Relaxed structures from a DFT study of interstitial O in amorphous In-Ga-Zn oxide (In:Ga:Zn = 4:1:1)

They can include metastable forms and reference structures, such as a clean host or a free molecule. Learned potentials proposed many of the starting structures, and made any amorphous part.

A periodic cell (Ga12In48O103Zn12, charge -1, net moment 1 μB), relaxed in r2SCAN:
175
Lattice="13.239 0 0 0 13.239 0 0 0 13.239" pbc="T T T"
O 7.055 5.264 0.1
O 10.532 11.084 0.329
O 9.67 6.965 0.384
O 3.995 9.963 0.41
O 1.401 1.94 0.628
O 3.81 0.158 0.792
In 0.274 3.835 0.828
O 6.975 8.417 0.823
O 11.627 4.952 0.856
In 5.455 4.154 1.003
In 3.585 7.885 0.989
Zn 8.548 1.909 1.121
O 8.508 13.19 1.164
O 0.079 7.047 1.331
In 12.961 0.658 1.419
Ga 11.392 6.785 1.363
O 11.265 8.731 1.423
In 0.107 9.239 1.54
O 6.436 11.215 1.647
In 4.358 11.645 1.561
O 3.878 3.085 1.741
O 6.722 2.531 1.846
In 7.769 6.647 1.765
O 8.87 4.829 1.877
In 2.772 1.341 2.217
O 3.152 6.092 2.18
O 12.378 2.529 2.293
O 1.937 8.656 2.33
In 10.814 11.072 2.391
Ga 7.774 12.175 2.546
O 1.288 13.033 2.475
In 10.748 4.127 2.597
O 6.158 5.376 2.718
In 6.335 9.35 2.685
O 11.5 13.031 2.67
O 9.364 2.432 2.91
O 0.923 4.539 2.901
O 4.587 8.293 2.879
Zn 2.914 4.154 2.965
O 10.849 6.238 3.079
In 1.228 6.677 3.143
O 12.674 10.522 3.068
Ga 5.998 1.46 3.181
O 8.946 10.893 3.164
O 7.852 8.053 3.33
In 7.7 3.943 3.401
O 4.377 0.712 3.486
O 3.988 11.045 3.469
O 7.154 0.132 3.77
In 10.855 1.339 3.946
In 4.581 6.367 3.884
O 2.225 2.254 4.148
In 2.927 9.256 4.076
In 0.18 2.989 4.246
In 0.339 12.302 4.168
O 12.966 7.636 4.331
O 6.59 10.437 4.548
O 6.608 2.53 4.64
O 11.286 3.572 4.614
O 3.934 4.456 4.615
Ga 11.182 7.16 4.565
In 8.45 9.438 4.793
O 12.773 1.053 4.862
O 2.531 7.12 4.863
O 10.54 8.898 4.932
O 1.359 10.385 4.938
O 8.301 5.111 5.023
Ga 5.007 11.166 5.041
Ga 3.401 0.78 5.086
In 12.678 9.579 5.108
O 9.744 0.353 5.363
O 5.511 7.201 5.491
O 1.888 13.026 5.569
In 7.856 1.071 5.663
Zn 5.278 3.513 5.65
O 12.197 11.556 5.661
O 3.892 9.899 5.876
Zn 2.733 3.542 6.022
O 4.473 12.642 5.968
In 9.948 4.537 6.177
O 10.818 6.487 6.239
O 4.068 2.022 6.359
O 0.815 3.102 6.4
In 7.109 6.232 6.414
Zn 2.442 11.193 6.409
O 9.016 10.693 6.491
Ga 2.235 6.546 6.636
O 8.143 8.128 6.602
In 10.528 12.189 6.678
In 0.59 0.923 6.788
O 8.761 2.689 6.823
Zn 4.711 8.384 6.886
O 0.494 5.903 6.977
O 6.016 4.406 7.141
O 3.06 5.01 7.248
In 10.083 8.864 7.176
O 12.262 8.895 7.162
O 6.976 13.187 7.2
Zn 7.343 11.237 7.379
Zn 12.284 6.975 7.491
O 11.389 3.839 7.604
Ga 13.208 4.24 7.616
In 4.935 0.577 7.714
O 12.013 0.602 7.716
O 2.905 7.85 7.744
O 5.879 9.958 7.807
O 8.641 5.304 7.947
In 10.409 2.052 8.042
O 1.428 11.366 7.998
O 5.838 6.968 8.128
O 1.989 1.047 8.331
O 9.615 0.1 8.358
In 7.431 3.572 8.472
O 10.969 10.866 8.515
In 4.58 5.311 8.62
In 13.063 10.266 8.612
In 7.116 8.465 8.684
O 6.177 1.8 9.012
O 9.188 8.465 9.122
O 4.243 12.511 9.139
O 11.496 6.792 9.277
O 7.709 11.376 9.345
In 7.795 0.332 9.395
O 0.404 3.997 9.382
Zn 1.842 2.613 9.463
In 11.393 12.868 9.517
O 8.895 2.453 9.62
In 9.54 6.149 9.61
In 2.092 12.554 9.601
In 5.152 10.699 9.736
In 2.563 8.042 9.815
O 0.482 8.64 9.819
O 3.364 3.635 10.027
O 6.092 4.498 9.984
In 9.418 10.352 10.101
O 3.204 9.924 10.243
O 13.075 11.8 10.208
O 3.544 6.294 10.291
O 11.354 1.611 10.426
Zn 5.127 2.808 10.479
O 6.115 8.855 10.458
Ga 12.194 7.937 10.581
O 1.289 1.394 10.922
O 10.437 4.56 10.931
In 12.602 4.743 11.031
Ga 9.968 2.715 11.118
O 10.304 12.034 11.09
O 8.222 6.277 11.162
O 11.126 9.289 11.29
Ga 3.042 4.86 11.417
O 7.649 0.268 11.492
Ga 12.848 1.51 11.608
In 6.14 6.001 11.577
O 2.408 12.242 11.629
O 4.63 1.485 11.719
O 5.543 11.362 11.733
O 12.534 6.668 11.826
Zn 5.739 13.229 11.808
O 8.389 10.116 12.106
In 12.165 11.313 12.116
In 2.466 10.248 12.204
O 12.492 3.124 12.343
O 1.415 4.926 12.34
In 2.745 0.919 12.39
O 4.561 4.745 12.429
O 2.347 8.049 12.434
In 6.246 9.539 12.432
In 8.839 12.201 12.619
O 12.445 0.114 12.743
O 9.22 2.879 12.781
In 9.148 5.037 12.802
Zn 0.957 6.821 12.82
O 5.245 7.567 12.815
In 9.894 8.999 13.077
O 0.486 10.309 13.052

A periodic cell (Ga12In48O103Zn12, charge -1, net moment 1 μB), relaxed in HSE06:
175
Lattice="13.239 0 0 0 13.239 0 0 0 13.239" pbc="T T T"
O 7.06 5.259 0.112
O 10.555 11.084 0.327
O 9.676 6.966 0.365
O 3.949 9.975 0.429
O 1.41 1.936 0.649
O 3.766 0.134 0.816
In 0.287 3.83 0.843
O 6.929 8.409 0.802
O 11.646 4.953 0.87
In 5.452 4.163 1.019
In 3.571 7.912 1.011
Zn 8.55 1.909 1.123
O 8.499 13.18 1.142
O 0.085 7.054 1.341
In 12.971 0.676 1.446
Ga 11.399 6.783 1.365
O 11.283 8.716 1.393
In 0.101 9.248 1.539
In 4.343 11.632 1.569
In 7.767 6.666 1.748
O 6.415 11.223 1.668
O 3.88 3.099 1.753
O 6.722 2.547 1.856
O 8.874 4.86 1.891
In 2.777 1.355 2.227
O 3.155 6.119 2.197
O 12.396 2.546 2.301
O 1.914 8.667 2.356
In 10.811 11.132 2.382
Ga 7.766 12.18 2.538
O 1.276 13.061 2.515
In 10.752 4.139 2.596
O 6.16 5.391 2.712
In 6.334 9.346 2.661
O 11.474 13.079 2.658
O 9.377 2.454 2.9
O 0.932 4.551 2.914
O 4.58 8.313 2.888
Zn 2.921 4.168 2.983
O 10.867 6.239 3.078
In 1.223 6.689 3.148
O 12.652 10.539 3.053
Ga 6.006 1.477 3.192
O 8.956 10.916 3.156
O 7.853 8.073 3.302
In 7.703 3.966 3.394
O 4.38 0.745 3.497
O 3.956 11.059 3.472
O 7.171 0.153 3.757
In 4.579 6.377 3.881
In 10.855 1.363 3.957
In 2.907 9.269 4.081
O 2.224 2.26 4.16
In 0.185 2.995 4.242
In 0.348 12.31 4.192
O 12.963 7.653 4.34
O 6.581 10.429 4.529
O 6.627 2.543 4.639
O 11.285 3.574 4.604
O 3.949 4.465 4.624
Ga 11.185 7.163 4.561
In 8.446 9.445 4.771
O 12.773 1.068 4.862
O 2.518 7.12 4.866
O 10.525 8.888 4.926
O 1.335 10.394 4.941
O 8.294 5.101 5.037
Ga 4.997 11.158 5.023
Ga 3.4 0.779 5.095
In 12.651 9.595 5.093
O 9.757 0.382 5.379
O 5.508 7.176 5.494
O 12.173 11.567 5.636
O 1.879 13.042 5.599
In 7.865 1.08 5.654
Zn 5.286 3.508 5.661
O 3.884 9.899 5.864
Zn 2.741 3.535 6.028
O 4.477 12.637 5.953
In 9.945 4.539 6.176
O 10.823 6.474 6.225
O 4.076 2.006 6.375
O 0.809 3.119 6.399
In 7.108 6.228 6.418
Zn 2.427 11.191 6.414
O 9.027 10.689 6.476
Ga 2.24 6.534 6.633
O 8.136 8.126 6.581
In 10.524 12.193 6.678
In 0.571 0.958 6.785
O 8.756 2.691 6.822
Zn 4.716 8.385 6.867
O 0.502 5.912 7.022
O 6.024 4.405 7.153
In 10.06 8.856 7.154
O 12.224 8.918 7.152
O 6.99 13.188 7.171
O 3.075 5.008 7.252
Zn 7.36 11.239 7.384
Zn 12.279 6.995 7.476
O 11.384 3.827 7.585
Ga 13.198 4.244 7.623
In 4.97 0.544 7.696
O 12.004 0.619 7.717
O 2.92 7.836 7.73
O 5.884 9.963 7.815
In 10.396 2.054 8.021
O 8.642 5.294 7.958
O 1.443 11.307 8.028
O 5.856 6.962 8.131
O 9.621 0.114 8.36
O 1.916 1.038 8.36
In 7.428 3.567 8.474
O 10.981 10.906 8.511
In 4.586 5.323 8.62
In 13.042 10.27 8.616
In 7.115 8.47 8.669
O 6.194 1.772 9.007
O 9.174 8.495 9.098
O 4.234 12.485 9.1
O 11.456 6.823 9.254
O 7.75 11.391 9.334
In 7.814 0.328 9.396
O 0.375 3.983 9.389
Zn 1.816 2.603 9.502
In 11.396 12.884 9.517
O 8.909 2.466 9.611
In 9.543 6.126 9.61
In 2.087 12.546 9.585
In 5.122 10.676 9.735
In 2.544 8.028 9.774
O 0.473 8.628 9.783
O 6.071 4.479 9.979
O 3.351 3.614 10.053
In 9.438 10.36 10.087
O 13.064 11.808 10.207
O 3.499 6.279 10.272
O 3.216 9.868 10.265
O 6.141 8.872 10.438
O 11.354 1.595 10.47
Zn 5.102 2.768 10.465
Ga 12.194 7.924 10.559
O 10.457 4.561 10.935
O 1.287 1.39 10.969
Ga 9.973 2.725 11.114
In 12.615 4.719 11.054
O 10.326 12.025 11.091
O 8.221 6.228 11.151
O 11.137 9.277 11.273
Ga 3.048 4.852 11.425
O 7.669 0.241 11.482
Ga 12.847 1.502 11.644
In 6.159 5.945 11.586
O 2.417 12.214 11.596
O 4.623 1.433 11.712
O 5.552 11.327 11.722
O 12.573 6.65 11.781
Zn 5.764 13.198 11.801
O 8.428 10.113 12.109
In 12.184 11.33 12.118
In 2.46 10.227 12.203
In 2.745 0.876 12.396
O 12.506 3.122 12.367
O 4.572 4.738 12.435
O 1.431 4.91 12.364
In 6.303 9.523 12.395
O 2.342 8.047 12.488
In 8.869 12.195 12.611
O 12.467 0.108 12.782
O 9.216 2.897 12.772
In 9.148 5.04 12.809
Zn 0.961 6.802 12.832
O 5.224 7.557 12.776
In 9.938 8.999 13.059
O 0.483 10.307 13.05

A periodic cell (Ga12In48O103Zn12, charge -2), relaxed in r2SCAN:
175
Lattice="13.239 0 0 0 13.239 0 0 0 13.239" pbc="T T T"
O 7.041 5.312 0.096
O 9.765 6.894 0.306
O 10.452 11.088 0.341
O 3.848 9.996 0.457
O 1.399 1.931 0.632
O 3.802 0.168 0.799
In 0.29 3.815 0.833
O 7.599 8.672 0.839
O 11.701 4.933 0.902
In 3.623 7.887 0.916
In 5.453 4.185 1.006
Zn 8.541 1.919 1.119
O 8.476 13.204 1.15
Ga 11.399 6.785 1.333
O 0.073 7.07 1.317
In 12.957 0.631 1.419
O 11.222 8.751 1.444
In 0.091 9.238 1.543
In 4.323 11.641 1.574
O 3.874 3.099 1.736
In 7.798 6.687 1.73
O 6.401 11.245 1.658
O 6.719 2.552 1.843
O 8.868 4.84 1.864
In 2.775 1.353 2.225
O 3.172 6.115 2.174
O 12.388 2.498 2.312
O 1.938 8.64 2.321
In 10.798 11.035 2.392
Ga 7.766 12.183 2.539
O 1.29 13.037 2.487
In 10.749 4.139 2.595
In 6.457 9.351 2.616
O 6.167 5.398 2.705
O 11.491 13.005 2.672
O 4.658 8.341 2.813
O 9.372 2.44 2.901
O 0.941 4.542 2.913
Zn 2.931 4.178 2.967
O 10.828 6.256 3.06
In 1.238 6.687 3.133
O 12.671 10.52 3.075
Ga 6.009 1.475 3.178
O 8.917 10.874 3.157
In 7.701 3.972 3.389
O 7.781 7.949 3.439
O 4.388 0.733 3.491
O 3.929 11.104 3.497
O 7.168 0.15 3.767
In 10.866 1.339 3.93
In 4.605 6.409 3.852
In 2.945 9.268 4.038
O 2.233 2.256 4.162
In 0.187 2.986 4.25
In 0.339 12.295 4.174
O 12.96 7.631 4.32
O 6.586 10.437 4.522
O 6.62 2.547 4.633
O 11.294 3.581 4.611
O 3.954 4.48 4.607
Ga 11.175 7.159 4.553
In 8.425 9.412 4.811
O 12.777 1.049 4.87
O 2.533 7.135 4.862
O 10.531 8.897 4.934
O 1.36 10.376 4.93
O 8.303 5.106 5.031
Ga 5.006 11.158 5.029
Ga 3.415 0.769 5.092
In 12.682 9.57 5.109
O 9.755 0.362 5.358
O 5.478 7.194 5.508
Zn 5.282 3.519 5.644
O 1.896 13.019 5.572
In 7.866 1.086 5.66
O 12.195 11.548 5.665
O 3.893 9.885 5.864
Zn 2.745 3.547 6.005
O 4.484 12.634 5.974
In 9.95 4.539 6.185
O 10.826 6.486 6.234
O 4.077 2.019 6.359
O 0.828 3.097 6.408
In 7.095 6.231 6.399
Zn 2.442 11.172 6.4
O 9.006 10.689 6.487
Ga 2.244 6.557 6.64
O 8.142 8.118 6.612
In 10.521 12.184 6.673
In 0.606 0.918 6.794
O 8.771 2.692 6.827
Zn 4.691 8.381 6.907
O 0.499 5.907 6.984
O 6.02 4.4 7.141
O 3.063 5.01 7.244
In 10.091 8.869 7.175
O 12.272 8.889 7.158
O 6.984 13.193 7.188
Zn 7.328 11.235 7.379
Zn 12.281 6.971 7.507
O 11.4 3.836 7.602
Ga 13.219 4.24 7.618
In 4.943 0.571 7.721
O 12.03 0.607 7.724
O 2.892 7.845 7.78
O 5.874 9.944 7.819
O 8.643 5.304 7.95
In 10.416 2.05 8.043
O 1.423 11.359 7.988
O 5.836 6.957 8.119
O 2.009 1.026 8.342
O 9.626 0.097 8.35
In 7.427 3.585 8.491
O 10.97 10.858 8.504
In 4.582 5.304 8.624
In 13.066 10.25 8.625
In 7.124 8.446 8.673
O 6.18 1.805 9.006
O 9.196 8.466 9.108
O 4.285 12.487 9.155
O 11.482 6.807 9.287
O 7.707 11.38 9.326
In 7.795 0.33 9.383
O 0.406 3.99 9.386
Zn 1.838 2.595 9.474
In 11.411 12.861 9.513
O 8.895 2.446 9.616
In 9.525 6.169 9.614
In 2.13 12.516 9.591
O 0.455 8.629 9.837
In 5.168 10.653 9.775
In 2.545 8.031 9.877
O 3.359 3.613 10.039
O 6.08 4.508 10.002
In 9.428 10.351 10.098
O 3.183 9.939 10.229
O 13.067 11.768 10.222
O 3.551 6.276 10.297
O 11.354 1.61 10.422
Zn 5.14 2.812 10.502
O 6.129 8.785 10.453
Ga 12.154 7.95 10.618
O 1.276 1.396 10.934
O 10.425 4.555 10.919
In 12.592 4.729 11.035
Ga 9.968 2.712 11.113
O 8.177 6.285 11.14
O 10.297 12.064 11.08
O 11.086 9.288 11.335
Ga 3.039 4.842 11.421
O 7.604 0.268 11.473
Ga 12.835 1.491 11.62
In 6.059 6.108 11.599
O 2.423 12.251 11.619
O 4.629 1.438 11.686
O 12.537 6.647 11.818
O 5.555 11.269 11.783
Zn 5.699 13.147 11.788
O 8.381 10.178 11.989
In 12.091 11.264 12.124
In 2.42 10.259 12.198
O 12.481 3.11 12.349
In 2.744 0.923 12.389
O 4.556 4.733 12.434
O 1.417 4.914 12.35
O 2.308 8.053 12.356
In 6.339 9.423 12.453
In 8.803 12.215 12.595
O 12.43 0.089 12.747
O 9.201 2.881 12.768
In 9.092 5.037 12.754
Zn 0.952 6.815 12.812
O 5.307 7.614 12.903
O 0.45 10.328 13.066
In 9.681 9.004 13.206

A periodic cell (Ga12In48O103Zn12, charge -2), relaxed in HSE06:
175
Lattice="13.239 0 0 0 13.239 0 0 0 13.239" pbc="T T T"
O 7.047 5.309 0.115
O 9.772 6.886 0.295
O 10.463 11.086 0.341
O 3.809 10.005 0.466
O 1.408 1.925 0.649
O 3.758 0.141 0.817
In 0.3 3.806 0.845
O 7.599 8.665 0.825
O 11.723 4.933 0.923
In 3.635 7.898 0.909
In 5.451 4.192 1.024
Zn 8.543 1.92 1.122
O 8.465 13.195 1.13
Ga 11.404 6.784 1.338
O 0.074 7.08 1.324
In 12.966 0.643 1.441
O 11.229 8.738 1.419
In 0.082 9.243 1.542
In 4.316 11.626 1.575
In 7.807 6.692 1.731
O 6.386 11.245 1.678
O 3.879 3.107 1.75
O 6.72 2.565 1.855
O 8.873 4.861 1.884
In 2.779 1.361 2.231
O 3.178 6.139 2.185
O 12.408 2.509 2.317
O 1.921 8.647 2.336
In 10.796 11.088 2.383
Ga 7.76 12.188 2.533
O 1.278 13.06 2.521
In 10.755 4.151 2.598
In 6.457 9.349 2.605
O 6.17 5.406 2.706
O 11.47 13.044 2.664
O 4.662 8.349 2.801
O 9.386 2.457 2.892
O 0.95 4.553 2.924
Zn 2.937 4.189 2.982
O 10.84 6.259 3.062
In 1.239 6.699 3.132
O 12.649 10.534 3.06
Ga 6.014 1.487 3.19
O 8.927 10.894 3.15
In 7.705 3.985 3.389
O 7.793 7.972 3.415
O 4.389 0.757 3.499
O 3.919 11.102 3.492
O 7.183 0.166 3.756
In 4.604 6.416 3.848
In 10.87 1.361 3.936
In 2.927 9.278 4.032
O 2.232 2.258 4.169
In 0.193 2.989 4.242
In 0.346 12.302 4.193
O 12.96 7.647 4.323
O 6.583 10.428 4.512
O 6.635 2.555 4.636
O 11.295 3.577 4.599
O 3.966 4.486 4.617
Ga 11.182 7.16 4.554
In 8.429 9.419 4.798
O 12.778 1.061 4.871
O 2.525 7.134 4.864
O 10.522 8.887 4.941
O 1.34 10.385 4.924
O 8.296 5.096 5.044
Ga 5 11.147 5.014
Ga 3.412 0.768 5.098
In 12.661 9.583 5.094
O 9.767 0.39 5.37
O 5.487 7.177 5.5
O 12.175 11.556 5.641
O 1.888 13.033 5.599
In 7.878 1.097 5.652
Zn 5.29 3.517 5.657
O 3.883 9.881 5.845
Zn 2.752 3.542 6.014
O 4.488 12.627 5.958
In 9.948 4.536 6.183
O 10.842 6.456 6.215
O 4.085 2.004 6.373
O 0.822 3.112 6.405
In 7.1 6.231 6.401
Zn 2.425 11.166 6.4
O 9.017 10.698 6.47
Ga 2.247 6.547 6.64
O 8.148 8.121 6.597
In 10.523 12.198 6.67
In 0.586 0.949 6.791
O 8.768 2.696 6.828
Zn 4.694 8.38 6.885
O 0.505 5.914 7.029
O 12.245 8.908 7.15
O 6.029 4.405 7.153
O 3.08 5.011 7.248
In 10.078 8.895 7.171
O 6.997 13.2 7.162
Zn 7.346 11.245 7.383
Zn 12.27 6.986 7.494
O 11.396 3.82 7.584
Ga 13.209 4.242 7.624
In 4.977 0.542 7.701
O 12.018 0.614 7.723
O 2.907 7.832 7.772
O 5.878 9.958 7.818
In 10.404 2.052 8.029
O 8.643 5.297 7.962
O 1.436 11.304 8.014
O 5.851 6.96 8.111
O 9.63 0.111 8.352
O 1.936 1.018 8.367
In 7.421 3.587 8.498
O 10.972 10.881 8.497
In 4.591 5.326 8.624
In 7.123 8.461 8.647
In 13.048 10.251 8.632
O 6.194 1.784 9.001
O 9.179 8.494 9.091
O 4.275 12.468 9.116
O 11.441 6.843 9.269
O 7.745 11.399 9.316
In 7.811 0.33 9.385
O 0.374 3.976 9.392
Zn 1.807 2.584 9.514
In 11.406 12.87 9.513
O 8.903 2.458 9.609
In 9.522 6.159 9.615
In 2.127 12.511 9.57
In 2.528 8.018 9.847
O 0.447 8.622 9.816
In 5.142 10.637 9.771
O 6.054 4.5 10.001
O 3.339 3.586 10.079
In 9.437 10.354 10.098
O 3.193 9.89 10.249
O 13.044 11.769 10.218
O 3.5 6.257 10.275
O 6.156 8.813 10.423
O 11.347 1.593 10.459
Zn 5.114 2.775 10.484
Ga 12.151 7.942 10.606
O 10.44 4.557 10.92
O 1.266 1.389 10.98
Ga 9.969 2.722 11.108
In 12.6 4.705 11.056
O 8.174 6.244 11.133
O 10.31 12.054 11.082
O 11.091 9.28 11.331
Ga 3.042 4.835 11.433
O 7.625 0.247 11.463
In 6.072 6.074 11.624
O 2.424 12.225 11.584
O 4.622 1.397 11.687
Ga 12.827 1.477 11.653
O 12.569 6.63 11.777
O 5.567 11.243 11.768
Zn 5.726 13.126 11.783
O 8.407 10.174 11.993
In 12.099 11.265 12.122
In 2.409 10.24 12.193
In 2.742 0.882 12.391
O 12.488 3.105 12.368
O 1.428 4.898 12.376
O 2.308 8.047 12.393
In 6.372 9.403 12.414
O 4.558 4.747 12.454
In 8.825 12.208 12.589
O 12.445 0.076 12.781
O 9.195 2.899 12.759
In 9.089 5.04 12.756
Zn 0.953 6.799 12.822
O 5.308 7.623 12.865
O 0.443 10.318 13.061
In 9.698 9 13.206
